Relaxed structures: amorphous Ge37Sb5Se30Te28

A learned potential made each cell by melting and quenching, and DFT then relaxed it at 0 K.

A cell of the glass, with its volume free (Ge37Sb4Se30Te28), relaxed in r2SCAN+rVV10:
99
Lattice="14.5287 0 0 0 14.5287 0 0 0 14.5287" pbc="T T T"
Se 12.34 1.367 0.242
Ge 13.664 13.669 0.178
Ge 12.058 5.136 0.329
Ge 13.768 3.29 0.549
Se 4.834 6.262 0.528
Ge 6.181 2.821 0.628
Te 6.336 0.263 0.708
Ge 2.775 8.745 1.017
Ge 2.361 6.052 1.147
Ge 12.801 7.445 1.071
Se 1.353 14.526 1.113
Te 9.911 4.209 1.549
Te 5.066 10.114 1.507
Ge 3.141 12.411 1.761
Te 1.021 10.635 1.937
Se 10.047 13.745 1.869
Se 2.633 3.974 2.44
Te 11.464 9.297 2.369
Ge 11.239 1.302 2.547
Ge 5.921 6.243 2.626
Ge 0.421 3.163 2.731
Te 0.113 6.808 2.792
Se 7.979 7.419 2.786
Sb 8.025 0.397 2.933
Te 6.275 3.687 3.099
Ge 0.707 0.769 3.265
Sb 8.961 11.13 3.59
Se 13.081 14.44 4.002
Te 6.702 12.709 4.101
Ge 1.82 9.203 4.215
Se 4.322 6.856 4.264
Te 13.26 4.088 4.486
Ge 12.543 8.385 4.645
Ge 7.745 8.929 4.657
Te 4.443 0.779 4.894
Te 3.847 10.894 5.092
Te 2.017 14.114 5.18
Ge 5.325 8.787 5.266
Ge 12.705 1.747 5.624
Te 14.313 10.259 5.752
Te 10.232 11.955 5.943
Te 10.143 1.575 6.011
Se 1.584 6.852 6.149
Se 2.447 3.744 6.218
Ge 10.276 4.273 6.36
Te 7.579 4.9 6.356
Ge 10.9 9.433 6.394
Se 8.918 8.043 6.574
Ge 4.081 2.3 7.006
Se 12.657 6.657 7.017
Ge 0.06 8.155 7.357
Se 14.085 1.187 7.476
Te 4.716 7.946 7.694
Ge 6.223 3.256 7.821
Te 6.635 11.737 7.834
Ge 2.518 5.437 7.983
Te 7.58 1.136 8.478
Se 11.762 9.861 8.635
Ge 7.055 6.886 8.803
Te 3.206 1.063 9.134
Te 10.875 3.916 9.13
Ge 12.783 5.826 9.25
Ge 5.069 10.152 9.152
Se 14.294 12.312 9.242
Se 3.262 11.654 9.388
Te 8.756 11.976 9.613
Sb 12.995 2.012 9.691
Te 0.473 4.683 9.79
Te 5.468 4.713 9.926
Te 0.814 8.375 9.851
Se 11.301 0.021 10.095
Ge 5.591 0.822 10.137
Ge 11.895 8.008 10.15
Se 9.59 7.179 10.182
Ge 1.262 10.926 10.543
Te 6.185 8.692 11.023
Ge 12.988 13.148 11.029
Se 5.704 13.497 11.506
Ge 6.156 2.734 11.607
Ge 8.578 10.067 11.673
Ge 8.123 13.482 12.006
Se 8.485 2.532 12.169
Ge 9.714 6.468 12.442
Ge 12.008 9.103 12.443
Se 0.093 14.132 12.436
Se 11.55 4.952 12.522
Te 11.386 11.661 12.518
Se 2.695 8.994 13.096
Te 1.467 5.577 13.185
Ge 1.171 11.08 13.185
Se 7.554 5.992 13.274
Sb 4.984 10.739 13.265
Se 4.589 3.041 13.372
Se 0.909 3.116 13.394
Se 7.705 11.509 13.588
Se 13.907 8.425 13.687
Se 3.145 12.656 13.722
Se 10.172 8.357 13.807
Ge 8.172 3.839 14.146

A cell of the glass, with its volume free (Ge37Sb6Se30Te28), relaxed in r2SCAN+rVV10:
101
Lattice="14.5273 0 0 0 14.5273 0 0 0 14.5273" pbc="T T T"
Se 2.241 4.564 0.248
Te 2.137 8.623 0.18
Te 13.143 1.071 0.346
Ge 0.782 14.115 0.343
Te 12.859 4.835 0.54
Te 3.191 11.739 0.516
Se 9.268 11.057 0.592
Te 5.597 6.561 0.895
Ge 6.706 9.119 0.917
Ge 10.447 13.018 0.941
Te 8.723 4.404 1.078
Ge 4.083 14.031 1.247
Se 2.348 1.122 1.292
Ge 10.448 6.743 1.397
Ge 0.542 11.848 1.414
Te 8.711 0.408 1.663
Ge 0.518 7.279 1.8
Te 12.799 8.992 1.823
Ge 6.935 12.782 2.203
Ge 2.41 5.235 2.648
Se 8.365 8.175 2.561
Se 4.144 3.471 2.91
Ge 9.888 10.225 2.886
Ge 12.333 3.734 2.988
Te 11.832 13.09 3.219
Se 5.282 14.322 3.23
Te 4.834 10.048 3.276
Se 0.335 3.741 3.363
Se 10.964 5.881 3.818
Ge 1.184 8.616 3.875
Se 1.294 12.961 3.986
Ge 12.38 7.806 4.081
Te 8.344 12.095 4.497
Ge 0.483 10.883 4.749
Te 9.413 2.578 4.848
Te 3.608 8.035 4.956
Ge 4.819 3.856 5.106
Ge 12.516 11.277 5.084
Se 6.637 5.389 5.246
Ge 6.544 10.358 5.272
Se 14.299 7.284 5.382
Se 11.115 9.338 5.414
Se 12.968 1.039 5.545
Ge 1.003 3.483 5.681
Se 2.011 1.4 5.919
Se 5.269 1.765 6.116
Se 7.811 8.545 6.235
Ge 0.418 13.997 6.187
Ge 8.181 4.094 6.535
Te 2.929 5.095 6.453
Sb 10.307 0.437 6.565
Se 1.254 10.955 7.027
Te 4.917 11.478 7.007
Se 13.937 4.162 7.352
Te 12.032 12.193 7.462
Ge 3.252 9.242 7.573
Ge 13.229 1.934 7.748
Ge 6.776 2.521 7.74
Sb 13.623 9.562 7.931
Te 9.589 5.702 7.985
Te 7.757 0.21 8.32
Se 5.131 7.332 8.434
Ge 7.063 8.886 8.505
Se 11.053 1.834 8.639
Ge 7.16 11.387 8.609
Te 0.986 7.314 8.843
Se 0.17 0.661 9.178
Ge 2.167 2.421 9.224
Se 5.663 3.76 9.507
Se 11.539 8 9.488
Se 9.802 11.009 9.943
Ge 13.2 6.152 10.186
Te 14.075 10.949 10.395
Se 3.873 0.695 10.528
Sb 8.41 5.108 10.552
Ge 7.505 7.7 10.713
Ge 4.995 7.744 10.833
Se 6.032 11.743 10.761
Ge 1.094 8.779 10.997
Ge 5.805 1.987 11.129
Te 3.504 9.902 11.242
Te 8.25 0.84 11.358
Te 11.54 13.927 11.356
Te 1.143 3.608 11.47
Sb 11.653 9.672 11.481
Ge 13.754 1.276 11.689
Se 3.71 5.889 11.686
Sb 8.325 11.632 11.991
Te 10.717 5.769 12.123
Se 1.082 14.126 12.41
Te 14.015 7.363 12.503
Ge 2.652 1.634 12.649
Te 8.482 8.824 12.873
Ge 7.164 5.3 13.562
Te 5.544 3.014 13.655
Sb 10.743 3.479 13.776
Ge 12.155 13.404 13.755
Se 5.551 13.85 13.829
Ge 7.307 0.946 13.902
Se 13.453 11.425 13.854
Ge 3.364 6.466 13.992

A cell of the glass, with its volume free (Ge37Sb4Se30Te28), relaxed in r2SCAN+rVV10:
99
Lattice="14.4821 0 0 0 14.4821 0 0 0 14.4821" pbc="T T T"
Se 14.183 6.891 0.003
Se 3.923 2.32 0.445
Te 7.64 6.2 0.55
Ge 14.341 9.067 0.849
Se 0.47 3.651 0.899
Te 11.912 10.144 0.925
Se 11.514 4.895 0.958
Ge 3.149 0.138 1.089
Te 12.187 0.767 1.132
Se 5.173 13.28 1.102
Ge 10.512 2.749 1.268
Se 5.307 9.407 1.53
Ge 2.7 3.722 1.906
Ge 7.129 11.007 1.992
Ge 13.721 5.616 2.122
Sb 10 7.087 2.222
Ge 2.231 11.29 2.197
Se 8.517 14.301 2.187
Se 0.16 12.628 2.347
Te 3.686 6.049 2.386
Ge 14.027 1.975 2.468
Se 1.326 9.101 2.719
Te 6.464 2.824 2.76
Ge 6.25 5.471 2.754
Ge 1.376 0.362 2.931
Ge 8.936 2.06 3.082
Se 8.831 9.368 3.377
Ge 11.121 10.124 3.408
Se 2.651 2.609 3.985
Se 3.824 11.938 3.989
Te 12.421 8.038 4.342
Ge 9.189 13.581 4.358
Te 13.069 3.232 4.478
Te 9.307 5.454 4.52
Te 11.479 12.383 4.646
Ge 6.999 6.97 4.698
Sb 5.603 0.02 4.86
Se 4.289 8.65 4.941
Se 9.87 1.252 5.173
Te 1.233 6.213 5.186
Te 0.893 14.183 5.404
Ge 0.994 3.485 5.802
Te 7.306 12.404 5.762
Ge 3.29 10.584 5.869
Te 0.706 10.362 6.124
Ge 10.681 7.233 6.338
Te 5.562 5.324 6.394
Ge 3.473 6.935 6.381
Te 3.31 0.546 6.594
Te 6.312 1.884 6.937
Te 7.85 8.844 7.108
Ge 0.261 7.721 7.389
Te 12.478 5.445 7.533
Te 11.797 9.836 7.863
Te 4.58 11.22 8.037
Ge 0.282 12.363 7.973
Sb 8.526 0.585 8.153
Se 3.206 3.882 8.24
Te 9.668 3.198 8.347
Se 2.572 7.679 8.438
Ge 2.735 13.018 8.358
Se 0.361 1.912 8.692
Te 11.805 13.571 8.746
Sb 7.315 6.303 8.767
Ge 9.454 9.498 9.019
Ge 12.97 1.105 9.946
Ge 4.674 2.635 9.858
Ge 12.007 6.389 9.919
Se 5.727 7.969 9.907
Te 8.397 11.716 9.927
Ge 2.186 5.283 9.976
Ge 13.145 9.905 10.107
Se 0.617 11.185 10.12
Ge 11.105 2.627 10.412
Se 3.249 14.061 10.434
Ge 1.564 1.294 10.684
Te 9.695 7.452 10.706
Se 13.843 7.723 10.717
Te 7.41 0.521 10.785
Se 6.204 4.509 10.799
Ge 4.436 6.171 10.923
Ge 10.692 12.512 10.858
Se 2.807 3.021 11.685
Te 12.138 4.572 11.763
Se 11.683 10.598 11.847
Ge 9.62 1.319 11.934
Se 14.143 0.595 11.954
Se 5.436 11.192 12.228
Ge 7.362 9.603 12.393
Se 10.718 13.864 12.789
Te 3.872 6.914 13.344
Ge 6.86 12.837 13.379
Se 0.788 10.366 13.6
Se 2.091 13.599 13.714
Te 8.637 2.658 13.904
Ge 6.033 8.202 14.055
Se 8.416 10.963 14.291
Ge 14.233 12.584 14.278
Ge 3.605 11.43 14.473

A cell of the glass, with its volume free (Ge37Sb6Se30Te28), relaxed in r2SCAN+rVV10:
101
Lattice="14.4638 0 0 0 14.4638 0 0 0 14.4638" pbc="T T T"
Ge 10.584 6.007 0.08
Te 3.777 12.692 0.072
Se 5.155 8.948 0.169
Sb 1.578 2.577 0.299
Ge 3.097 10.246 0.433
Ge 4.212 6.729 0.615
Ge 10.024 12.724 0.761
Se 13.912 13.374 0.841
Se 12.753 5.643 1.047
Te 7.544 12.14 1.065
Se 1.931 6.587 1.298
Te 8.846 7.538 1.251
Te 7.608 1.476 1.697
Te 3.971 2.132 1.699
Ge 7.545 5.303 1.821
Ge 0.689 0.639 1.952
Te 12.426 9.528 1.967
Se 5.275 5.857 2.548
Se 2.064 9.921 2.493
Se 11.298 2.65 2.851
Se 10.906 13.239 2.923
Ge 2.938 0.08 3.061
Ge 13.449 1.891 3.253
Te 6.501 9.578 3.5
Sb 12.04 5.203 3.557
Ge 11.01 10.99 3.582
Te 0.275 4.207 3.817
Ge 2.855 11.97 3.833
Se 8.503 4.772 3.958
Se 0.41 12.402 4.121
Ge 8.004 13.737 4.164
Sb 7.056 2.572 4.264
Te 13.636 7.915 4.409
Ge 8.868 10.091 4.521
Te 5.42 14.107 4.991
Te 3.298 6.978 5.281
Ge 6.09 7.407 5.259
Se 8.847 1.206 5.543
Se 12.994 0.994 5.562
Te 2.317 1.215 5.659
Se 9.691 8.13 5.661
Ge 5.732 11.364 5.672
Se 11.899 11.293 5.758
Ge 0.399 13.919 5.911
Ge 11.965 8.95 6.067
Se 8.263 11.824 6.084
Te 4.297 4.472 6.224
Ge 0.145 2.958 6.292
Te 2.197 10.337 6.439
Te 11.721 4.476 7.048
Ge 3.391 8.312 7.619
Te 5.939 8.999 7.57
Ge 5.867 2.371 7.688
Ge 7.45 6.149 7.686
Se 0.656 6.128 7.776
Se 14.18 13.051 8.045
Te 7.052 14.376 8.273
Te 8.189 3.542 8.375
Ge 12.378 8.64 8.487
Te 10.964 0.376 8.566
Ge 12.905 6.218 8.621
Ge 1.306 11.342 8.643
Ge 3.849 5.074 8.879
Ge 11.997 2.678 9.011
Se 9.393 7.068 9.021
Se 3.035 14.363 9.211
Ge 8.646 9.535 9.251
Te 0.165 2.646 9.429
Ge 2.055 7.113 9.575
Se 5.937 6.234 9.722
Se 11.034 10.089 9.779
Se 4.62 2.913 9.861
Te 0.04 9.355 9.88
Ge 5.179 13.804 10.014
Se 4.823 11.446 10.191
Sb 8.791 0.653 10.498
Ge 2.549 12.36 10.552
Ge 6.835 4.024 10.774
Se 11.054 3.647 10.969
Ge 12.602 5.496 11
Te 9.159 12.427 11.288
Ge 8.74 6.488 11.365
Se 13.206 13.721 11.528
Ge 14.385 1.322 11.653
Te 7.762 8.984 11.933
Ge 4.994 8.401 11.998
Te 0.532 5.464 12.091
Te 5.968 0.412 12.301
Te 11.238 7.361 12.305
Se 2.106 0.917 12.652
Te 4.698 5.758 12.779
Sb 6.742 12.12 12.81
Se 1.885 9.51 12.956
Ge 1.397 12.851 13.034
Se 13.193 2.348 13.463
Ge 12.548 0.064 13.723
Se 9.806 3.862 14.018
Sb 0.292 7.644 14.012
Te 11.388 10.924 14.005
Se 10.268 0.414 14.252
Ge 7.364 3.581 14.433

A cell of the glass, with its volume free (Ge37Sb4Se30Te28), relaxed in r2SCAN+rVV10:
99
Lattice="14.317 0 0 0 14.317 0 0 0 14.317" pbc="T T T"
Te 4.206 13.323 0.269
Te 6.094 2.225 0.484
Se 12.172 9.993 0.624
Ge 0.23 13.626 0.602
Te 5.978 6.198 0.906
Ge 6.992 11.161 1.021
Se 8.234 13.171 1.06
Se 8.56 9.309 1.165
Se 10.232 2.054 1.307
Se 10.533 6.137 1.526
Ge 3.438 8.767 1.658
Se 12.459 13.598 1.962
Se 3.432 4.56 2.156
Sb 13.314 8.137 2.15
Te 1.195 9.95 2.632
Ge 3.557 12.165 2.576
Se 0.174 2.253 3.016
Ge 6.661 8.346 3.044
Ge 2.948 6.755 3.091
Ge 12.61 11.42 3.124
Te 7.403 4.232 3.429
Ge 9.987 0.02 3.456
Te 6.053 11.167 3.466
Ge 1.043 0.035 3.56
Se 3.7 0.227 3.552
Ge 9.514 5.732 3.65
Ge 1.777 3.824 3.685
Te 9.919 11.514 4.022
Te 0.627 6.121 4.23
Te 7.445 0.341 4.623
Se 11.354 4.558 4.7
Te 8.918 8.021 4.713
Se 4.712 7.045 4.848
Ge 7.88 2.743 5.536
Se 3.304 3.429 5.494
Se 11.199 0.702 5.734
Se 13.276 12.298 5.677
Se 3.031 11.478 5.752
Ge 3.492 13.818 5.867
Ge 10.282 2.874 6.041
Te 12.439 8.568 5.961
Ge 11.391 10.968 6.189
Se 1.218 0.282 6.276
Ge 0.476 10.144 6.319
Ge 9.039 13.344 6.567
Ge 3.911 8.035 6.898
Ge 1.828 2.505 7.047
Se 14.17 3.836 7.096
Sb 7.21 6.173 7.095
Se 5.044 0.323 7.332
Ge 4.555 10.387 7.304
Se 1.639 7.723 7.407
Te 7.103 10.883 7.404
Te 6.694 3.442 7.724
Sb 11.384 6.443 7.888
Se 8.219 0.285 8.578
Te 10.478 3.443 8.638
Te 10.329 11.184 8.553
Se 0.168 10.893 8.749
Te 5.06 6.746 8.815
Te 12.985 0.161 8.85
Ge 13.006 2.748 8.889
Ge 2.083 12.587 8.965
Ge 6.284 13.01 9.011
Te 8.985 7.26 9.059
Se 2.769 2.116 9.154
Se 3.744 10.68 9.567
Ge 1.595 9.026 9.677
Te 13.396 7.163 9.86
Ge 9.965 13.562 10.075
Sb 1.87 4.274 10.288
Se 13.811 3.411 11.01
Se 5.485 0.974 11.086
Ge 13.737 13.979 11.329
Se 6.33 4.734 11.481
Te 8.255 12.051 11.592
Te 1.895 13.504 11.591
Te 12.402 11.796 11.712
Te 10.462 8.947 11.862
Te 9.237 1.763 12.013
Se 3.257 7.227 11.995
Se 6.722 8.48 11.996
Ge 12.216 7.04 12.197
Te 10.923 4.812 12.313
Ge 5.12 2.877 12.429
Se 1.348 10.063 12.724
Ge 7.087 0.048 12.832
Ge 5.433 6.596 12.769
Te 2.618 3.337 12.863
Se 13.214 1.003 13.346
Ge 8.571 7.992 13.41
Te 5.092 10.946 13.52
Ge 10.068 12.199 13.781
Ge 10.808 0.414 13.852
Ge 2.088 8.125 13.93
Ge 13.914 11.32 13.867
Ge 9.011 5.567 14.051
Ge 8.525 3.065 14.246
Te 14.212 6.555 14.209

A cell of the glass, with its volume free (Ge37Sb6Se30Te28), relaxed in r2SCAN+rVV10:
101
Lattice="14.4181 0 0 0 14.4181 0 0 0 14.4181" pbc="T T T"
Se 5.811 10.891 0.021
Te 10.314 2.266 0.1
Ge 5.23 2.66 0.071
Ge 11.16 8.024 0.235
Se 9.186 9.293 0.415
Se 6.511 0.559 0.691
Te 2.38 8.822 0.804
Ge 7.779 7.334 1.081
Se 12.976 9.271 1.199
Ge 2.237 3.85 1.452
Te 11.313 5.794 1.523
Se 3.508 1.875 1.708
Ge 4.267 7.152 1.682
Te 2.595 12.887 1.749
Se 14.372 3.45 1.835
Ge 12.355 14.227 1.785
Se 6.557 4.167 1.96
Ge 4.397 10.77 2.073
Sb 14.137 6.019 2.2
Ge 8.228 2.094 2.453
Te 9.685 13.732 2.597
Se 13.633 12.255 2.845
Te 6.131 8.383 3.085
Te 2.945 5.581 3.333
Ge 8.185 5.771 3.428
Ge 11.354 11.422 3.542
Te 5.959 12.636 3.52
Se 9.769 3.743 3.793
Se 12.864 1.227 3.85
Ge 5.184 3.542 4.025
Te 0.34 8.508 4.704
Te 11.066 6.752 4.75
Ge 12.226 9.203 4.838
Ge 10.669 0.469 4.91
Te 6.962 1.351 4.928
Ge 13.925 13.591 5.09
Te 3.02 10.932 5.211
Se 8.788 10.744 5.28
Te 2.597 1.062 5.442
Se 6.566 5.303 5.409
Ge 6.23 10.621 5.503
Ge 4.25 13.345 5.49
Se 11.657 12.654 5.771
Te 0.728 4.227 5.926
Sb 8.412 3.486 6.055
Ge 0.452 10.873 6.152
Sb 12.466 3.395 6.296
Ge 8.625 13.058 6.623
Te 3.303 6.96 6.694
Ge 0.63 6.68 7.119
Ge 10.765 6.943 7.313
Ge 3.273 9.413 7.44
Te 5.994 12.768 7.406
Ge 9.414 9.926 7.467
Se 13.141 1.203 7.571
Te 12.015 9.343 7.73
Se 8.504 7.75 7.778
Ge 2.69 1.469 8.04
Te 4.491 3.322 8.296
Se 1.193 10.026 8.38
Te 8.972 1.39 8.594
Te 11.762 4.958 8.632
Se 5.246 9.687 8.69
Se 8.851 11.729 8.839
Ge 11.343 14.355 8.868
Se 3.257 13.749 8.988
Se 7.719 5.021 9.626
Ge 5.026 7.334 9.561
Te 0.816 2.463 9.685
Te 13.874 12.615 10.018
Te 1.291 6.151 10.08
Sb 5.579 0.527 10.316
Ge 8.982 3.173 10.52
Se 10.375 7.872 10.609
Ge 11.81 10.825 10.575
Sb 3.06 3.934 10.719
Se 2.949 7.961 10.864
Se 11.375 1.081 11.122
Ge 8.384 6.675 11.219
Ge 1.915 14.277 11.155
Se 6.758 8.355 11.331
Te 13.793 9.107 11.634
Se 6.406 12.854 11.588
Se 7.209 2.343 11.997
Ge 12.851 13.918 12.015
Se 3.827 1.264 12.158
Se 2.669 11.862 12.208
Te 12.901 4.954 12.326
Ge 11.907 7.386 12.364
Ge 10.449 3.94 12.5
Ge 4.238 9.274 13.142
Sb 8.384 0.392 13.284
Se 8.867 5.606 13.285
Te 11.39 12.104 13.281
Ge 4.738 13.063 13.521
Te 0.238 0.391 13.687
Se 2.431 4.938 13.774
Te 5.555 6.912 13.797
Ge 13.601 10.729 13.82
Ge 0.727 6.708 14.077
Ge 1.248 12.347 14.064
